Relaxed surfaces of NiCo2Sb3 (P63/mcm)

Miller indices refer to the conventional cell with roughly a = 6.8 Å, c = 5.2 Å. A slab's termination, or an adsorbate's site, needn't be the most stable one. Unless it was free, the lattice is the bulk crystal's, which may come from another functional.

A (11-20) slab (12 Co, 6 Ni and 18 Sb atoms), relaxed in RPBE:
36
Lattice="5.2126 0 0 0 11.8344 0 0 0 23.4349" pbc="T T F"
Sb 1.303 3.876 7.244
Sb 1.303 7.959 7.244
Sb 1.303 0 7.27
Co 0.025 1.98 8.435
Co 2.581 1.98 8.435
Ni 0.037 5.917 8.4
Ni 2.57 5.917 8.4
Co 0.025 9.855 8.435
Co 2.581 9.855 8.435
Sb 3.909 0 9.31
Sb 3.909 3.934 9.387
Sb 3.909 7.901 9.387
Sb 1.303 2.009 10.605
Sb 1.303 9.826 10.605
Sb 1.303 5.917 10.658
Ni 0 0 11.717
Ni 2.606 0 11.717
Co 0 3.958 11.717
Co 2.606 3.958 11.717
Co 0 7.876 11.717
Co 2.606 7.876 11.717
Sb 3.909 2.009 12.83
Sb 3.909 5.917 12.777
Sb 3.909 9.826 12.83
Sb 1.303 3.934 14.048
Sb 1.303 7.901 14.048
Sb 1.303 0 14.125
Co 2.632 1.98 15
Co 5.187 1.98 15
Ni 2.643 5.917 15.035
Ni 5.176 5.917 15.035
Co 2.632 9.855 15
Co 5.187 9.855 15
Sb 3.909 0 16.165
Sb 3.909 3.876 16.19
Sb 3.909 7.959 16.19

A (11-20) slab with H added as an adsorbate (12 Co, 1 H, 6 Ni and 18 Sb atoms), relaxed in RPBE with the first 24 atoms held:
37
Lattice="5.2126 0 0 0 11.8344 0 0 0 23.4349" pbc="T T F"
Sb 1.303 0 6.02
Sb 1.303 3.876 5.994
Sb 1.303 7.959 5.994
Co 0.025 1.98 7.185
Co 2.581 1.98 7.185
Ni 0.037 5.917 7.15
Ni 2.57 5.917 7.15
Co 0.025 9.855 7.185
Co 2.581 9.855 7.185
Sb 3.909 0 8.06
Sb 3.909 3.934 8.137
Sb 3.909 7.901 8.137
Sb 1.303 2.009 9.355
Sb 1.303 5.917 9.408
Sb 1.303 9.826 9.355
Ni 0 0 10.467
Ni 2.606 0 10.467
Co 0 3.958 10.467
Co 2.606 3.958 10.467
Co 0 7.876 10.467
Co 2.606 7.876 10.467
Sb 3.909 5.917 11.527
Sb 3.909 2.009 11.58
Sb 3.909 9.826 11.58
Sb 1.302 0.002 12.829
Sb 1.302 3.944 12.756
Sb 1.302 7.903 12.803
Co 2.626 9.871 13.743
Co 5.191 9.871 13.745
Co 2.613 1.99 13.836
Co 5.204 1.99 13.837
Ni 2.641 5.909 13.78
Ni 5.176 5.909 13.781
H 1.303 2.034 14.846
Sb 3.908 7.965 14.931
Sb 3.908 11.806 14.929
Sb 3.908 3.909 14.966

A (11-20) slab with H added as an adsorbate (12 Co, 1 H, 6 Ni and 18 Sb atoms), relaxed in RPBE with the first 24 atoms held:
37
Lattice="5.2126 0 0 0 11.8344 0 0 0 23.4349" pbc="T T F"
Sb 1.303 0 6.02
Sb 1.303 3.876 5.994
Sb 1.303 7.959 5.994
Co 0.025 1.98 7.185
Co 2.581 1.98 7.185
Ni 0.037 5.917 7.15
Ni 2.57 5.917 7.15
Co 0.025 9.855 7.185
Co 2.581 9.855 7.185
Sb 3.909 0 8.06
Sb 3.909 3.934 8.137
Sb 3.909 7.901 8.137
Sb 1.303 2.009 9.355
Sb 1.303 5.917 9.408
Sb 1.303 9.826 9.355
Ni 0 0 10.467
Ni 2.606 0 10.467
Co 0 3.958 10.467
Co 2.606 3.958 10.467
Co 0 7.876 10.467
Co 2.606 7.876 10.467
Sb 3.909 5.917 11.527
Sb 3.909 2.009 11.58
Sb 3.909 9.826 11.58
Sb 1.303 3.912 12.756
Sb 1.303 7.922 12.756
Sb 1.302 0 12.888
Co 2.632 1.989 13.751
Co 5.186 1.99 13.752
Co 2.632 9.845 13.751
Co 5.186 9.845 13.752
Ni 2.606 5.917 13.866
Ni 5.212 5.917 13.866
Sb 3.909 0 14.919
H 1.302 5.917 14.872
Sb 3.909 3.844 14.977
Sb 3.909 7.991 14.977
